Relaxed surfaces of AuIn3As2Te2 (P-4m2)

Miller indices refer to the conventional cell with roughly a = 4.4 Å, c = 12.6 Å. A slab's termination, or an adsorbate's site, needn't be the most stable one. Unless it was free, the lattice is the bulk crystal's, which may come from another functional.

A (100) slab (6 As, 3 Au, 9 In and 6 Te atoms), relaxed in r2SCAN+rVV10 with the first 8 atoms held:
24
Lattice="4.3956 0 0 0 12.5963 0 0 0 25.3289" pbc="T T F"
Au 0 0 11.566
As 2.198 4.809 11.566
In 0 6.298 11.566
Te 2.198 11.016 11.566
Te 0 1.581 13.763
In 2.198 3.332 13.763
As 0 7.787 13.763
In 2.198 9.264 13.763
Te 2.198 10.796 6.932
As 2.198 4.651 6.99
In 0 5.901 7.712
Au 0 12.031 7.743
In 2.198 3.367 9.304
In 2.198 9.339 9.277
Te 0 1.575 9.365
As 0 7.859 9.44
Te 2.198 11.221 15.904
As 2.198 4.689 16
In 0 6.25 15.997
Au 0 0.645 16.27
In 2.198 2.365 17.306
In 2.198 8.916 17.481
As 0 7.676 18.23
Te 0 1.449 18.865

A (312) slab (16 As, 8 Au, 24 In and 16 Te atoms), relaxed in r2SCAN+rVV10 with the first 24 atoms held:
64
Lattice="13.9 0 0 5.56 12.8994 0 0 0 24.9173" pbc="T T F"
Au 2.78 1.797 10.603
In 12.51 8.247 10.603
Te 14.595 3.491 10.941
As 10.425 9.851 10.961
In 5.56 5.351 11.242
In 15.29 11.443 11.321
Te 7.645 0.404 11.622
As 3.475 6.943 11.602
Au 12.51 2.097 11.96
In 8.34 8.547 11.96
Te 10.425 3.79 12.298
As 6.255 10.151 12.318
In 15.29 5.651 12.599
In 11.12 11.742 12.678
Te 3.475 0.703 12.98
As 13.205 7.242 12.96
Au 8.34 2.397 13.318
In 4.17 8.846 13.318
Te 6.255 4.09 13.656
As 15.985 10.45 13.675
In 11.12 5.95 13.957
In 6.95 12.042 14.036
Te 13.205 1.003 14.337
As 9.035 7.542 14.317
Te 11.723 12.465 7.193
As 15.81 6.29 7.401
In 14.721 11.823 7.483
Te 8.875 3.194 7.833
As 4.643 9.492 8.014
In 4.136 5.194 8.088
In 5.976 7.328 8.428
Au 10.36 1.249 8.651
As 11.676 6.571 8.732
Te 7.521 12.785 8.798
In 13.945 5.352 8.904
Au 7.271 1.269 9.005
In 9.967 11.531 9.003
In 16.539 8.167 9.241
As 14.445 9.742 9.524
Te 5.001 3.048 9.66
In 9.858 4.976 9.78
In 5.635 10.985 9.875
Te 11.901 0.037 10.348
As 7.716 6.618 10.286
In 14.011 9.101 14.768
Au 4.618 2.18 14.884
Te 2.105 4.34 15.058
As 11.798 10.816 15.101
In 7.157 6.002 15.415
Au 13.489 3.434 15.478
In 16.7 12.218 15.452
As 5.057 7.638 15.555
In 9.354 9.813 15.611
In 6.74 0.441 15.794
Te 9.293 1.473 15.805
In 16.531 6.869 16.144
Te 11.694 5.061 16.537
As 7.504 11.354 16.577
In 5.28 9.94 16.717
Au 9.232 4.169 16.801
As 15.167 8.795 17.227
Te 5.231 2.236 17.456
As 16.806 10.633 17.621
Te 6.892 4.489 17.897

A (201) slab (10 As, 5 Au, 15 In and 10 Te atoms), relaxed in r2SCAN+rVV10 with the first 16 atoms held:
40
Lattice="4.3956 0 0 0 25.5731 0 0 0 24.8937" pbc="T T F"
As 0 19.703 10.402
In 2.198 21.157 10.656
Te 2.198 10.096 10.957
Au 0 11.653 11.228
Te 0 0.424 11.5
In 2.198 2.149 11.801
As 2.198 16.391 12.055
In 0 17.858 12.311
As 0 6.538 12.567
In 2.198 7.993 12.821
Te 2.198 22.505 13.122
Au 0 24.062 13.394
Te 0 12.833 13.665
In 2.198 14.558 13.966
As 2.198 3.226 14.22
In 0 4.693 14.476
Te 0 1.113 6.891
As 2.198 16.873 7.559
In 2.198 2.332 7.948
As 0 7.096 7.99
In 0 17.983 8.422
Te 2.198 23.036 8.588
In 2.198 8.21 8.908
Te 0 13.486 9.204
Au 0 24.255 9.407
In 2.198 15.199 9.647
As 2.198 3.992 9.919
In 0 5.499 10.097
As 0 19.006 14.671
In 2.198 0.531 14.779
Au 0 10.609 14.998
In 2.198 20.42 15.077
Te 2.198 9.19 15.412
In 0 16.763 16.018
Te 0 25.142 16.261
As 2.198 15.4 16.491
In 2.198 6.659 16.634
Au 0 22.581 17
As 0 5.335 17.062
Te 2.198 21.278 17.698

A (210) slab (12 As, 6 Au, 18 In and 12 Te atoms), relaxed in r2SCAN+rVV10 with the first 24 atoms held:
48
Lattice="9.8288 0 0 0 12.5963 0 0 0 29.0832" pbc="T T F"
Te 0 1.581 12.084
In 4.914 3.332 12.084
As 0 7.787 12.084
In 4.914 9.264 12.084
Au 7.863 0 13.067
As 2.949 4.809 13.067
In 7.863 6.298 13.067
Te 2.949 11.016 13.067
Te 5.897 1.581 14.05
In 0.983 3.332 14.05
As 5.897 7.787 14.05
In 0.983 9.264 14.05
Au 3.932 0 15.033
As 8.846 4.809 15.033
In 3.932 6.298 15.033
Te 8.846 11.016 15.033
Te 1.966 1.581 16.016
In 6.88 3.332 16.016
As 1.966 7.787 16.016
In 6.88 9.264 16.016
Au 0 0 16.999
As 4.914 4.809 16.999
In 0 6.298 16.999
Te 4.914 11.016 16.999
Te 8.414 2.146 7.924
Au 9.779 0.08 8.596
Te 1.252 10.482 8.96
Au 6.128 1.653 9.11
Te 3.695 1.891 9.999
In 8.167 3.163 10.5
Au 2.515 12.205 10.623
In 9.076 9.885 10.717
Te 6.625 11.133 10.866
As 6.622 5.128 11.068
In 2.707 7.176 11.643
In 2.793 3.584 17.594
As 7.703 7.676 17.838
In 2.968 9.259 17.995
Te 7.67 1.557 18.102
As 0.986 4.703 18.97
In 5.737 6.364 19.114
Te 0.955 11.038 19.098
In 8.425 3.78 19.512
In 9.08 8.945 19.606
As 3.912 8.008 20.165
In 1.673 6.742 20.432
As 7.409 5.503 21.14
As 9.15 7.232 21.603

A (210) slab (18 As, 9 Au, 27 In and 18 Te atoms), relaxed in r2SCAN+rVV10 with the first 24 atoms held:
72
Lattice="9.8288 0 0 0 12.5963 0 0 0 34.9805" pbc="T T F"
Au 3.932 0 15.033
As 8.846 4.809 15.033
In 3.932 6.298 15.033
Te 8.846 11.016 15.033
Te 1.966 1.581 16.016
In 6.88 3.332 16.016
As 1.966 7.787 16.016
In 6.88 9.264 16.016
Au 0 0 16.999
As 4.914 4.809 16.999
In 0 6.298 16.999
Te 4.914 11.016 16.999
Te 7.863 1.581 17.982
In 2.949 3.332 17.982
As 7.863 7.787 17.982
In 2.949 9.264 17.982
Au 5.897 0 18.965
As 0.983 4.809 18.965
In 5.897 6.298 18.965
Te 0.983 11.016 18.965
Te 3.932 1.581 19.947
In 8.846 3.332 19.947
As 3.932 7.787 19.947
In 8.846 9.264 19.947
Te 8.474 2.143 7.865
Au 9.765 0.03 8.545
Au 6.173 1.681 9.033
Te 1.166 10.415 9.056
Te 3.769 1.956 9.978
Au 2.548 12.272 10.373
In 8.216 3.047 10.491
Te 6.425 10.972 10.74
As 6.659 5.04 11.019
In 9.038 10.016 10.962
In 2.624 7.185 11.717
Te 0.141 1.46 11.996
In 4.947 3.332 12.144
As 9.822 7.79 12.164
In 4.723 9.235 12.213
Au 8.005 12.192 12.622
In 7.816 6.203 13.036
Te 2.824 11.151 13.038
As 2.912 4.833 13.067
Te 6.036 1.477 14.027
In 0.924 3.298 14.002
As 5.92 7.786 14.09
In 0.999 9.287 14.108
As 6.882 4.778 20.903
In 1.975 6.314 20.927
Te 6.95 11.111 20.989
Au 2.19 12.298 21.023
Te 9.791 1.361 21.83
In 4.827 9.468 21.768
In 4.985 3.239 21.915
As 0.061 7.865 21.935
In 7.887 6.345 22.748
As 3.141 4.881 22.917
Au 7.755 0.012 23.185
In 1.034 3.44 23.222
Te 3.092 11.105 23.237
As 5.779 7.791 23.565
In 1.067 9.278 23.976
Te 5.671 1.547 24.083
As 9.001 4.655 24.567
In 3.949 6.457 25.008
Te 8.899 11.028 25.113
In 6.655 3.814 25.307
In 7.199 8.89 25.409
As 2.021 7.952 26.085
In 9.645 6.607 26.159
As 5.604 5.484 26.963
As 7.355 7.18 27.395

A (313) slab (16 As, 8 Au, 24 In and 16 Te atoms), relaxed in r2SCAN+rVV10 with the first 24 atoms held:
64
Lattice="13.3412 0 0 -1.4482 13.8244 0 0 0 24.7048" pbc="T T F"
Au 10.445 10.877 10.469
Te 8.952 8.625 10.632
In 6.574 13.267 10.741
As 5.18 11.025 10.937
In 4.498 1.869 11.129
As 1.644 13.45 11.32
In 0.974 4.295 11.516
Te 12.661 2.025 11.626
Au 10.445 6.685 11.789
Te 8.952 4.432 11.952
In 6.574 9.074 12.061
As 5.18 6.832 12.257
In 3.05 11.5 12.448
As 1.644 9.257 12.64
In 0.974 0.102 12.836
Te 11.213 11.657 12.945
Au 10.445 2.492 13.108
Te 8.952 0.239 13.271
In 6.574 4.882 13.38
As 5.18 2.639 13.576
In 3.05 7.308 13.768
As 1.644 5.064 13.96
In -0.474 9.734 14.155
Te 11.213 7.464 14.265
As 2.806 11.98 7.129
Te 0.588 0.759 7.69
Te 10.076 2.92 7.697
In 5.024 0.51 7.791
In 2.843 2.297 8.04
As 6.574 5.421 8.082
As 3.026 7.884 8.448
In 8.88 6.674 8.509
Au 11.109 5.105 8.606
In 3.897 10.296 8.763
Te -0.766 10.287 8.871
In 0.805 12.584 8.86
Au 11.58 1.272 9.169
Te 8.841 12.728 9.238
In 7.91 3.581 9.367
As 6.619 1.329 9.698
In 4.66 6.216 9.704
As 3.146 3.934 10.049
In 1.091 8.578 10.096
Te -0.614 6.282 10.313
In 12.149 4.697 14.099
Te 7.498 10.133 14.596
Au 9.244 12.454 14.673
In 6.581 0.825 14.853
Au 8.665 7.827 15.035
As 3.705 12.292 14.958
In 3.073 3.178 15.053
As 1.475 0.985 15.284
In 4.881 9.974 15.545
In 12.254 0.553 15.898
In 1.217 12.557 15.857
Te 7.688 5.514 15.954
Te 10.701 2.824 16.163
As 3.471 7.975 16.352
Au 8.112 2.546 16.572
In 5.025 5.895 16.628
As -0.34 10.647 16.709
Te 10.674 11.824 17.101
As 3.967 3.652 17.505
Te 5.838 1.813 17.611
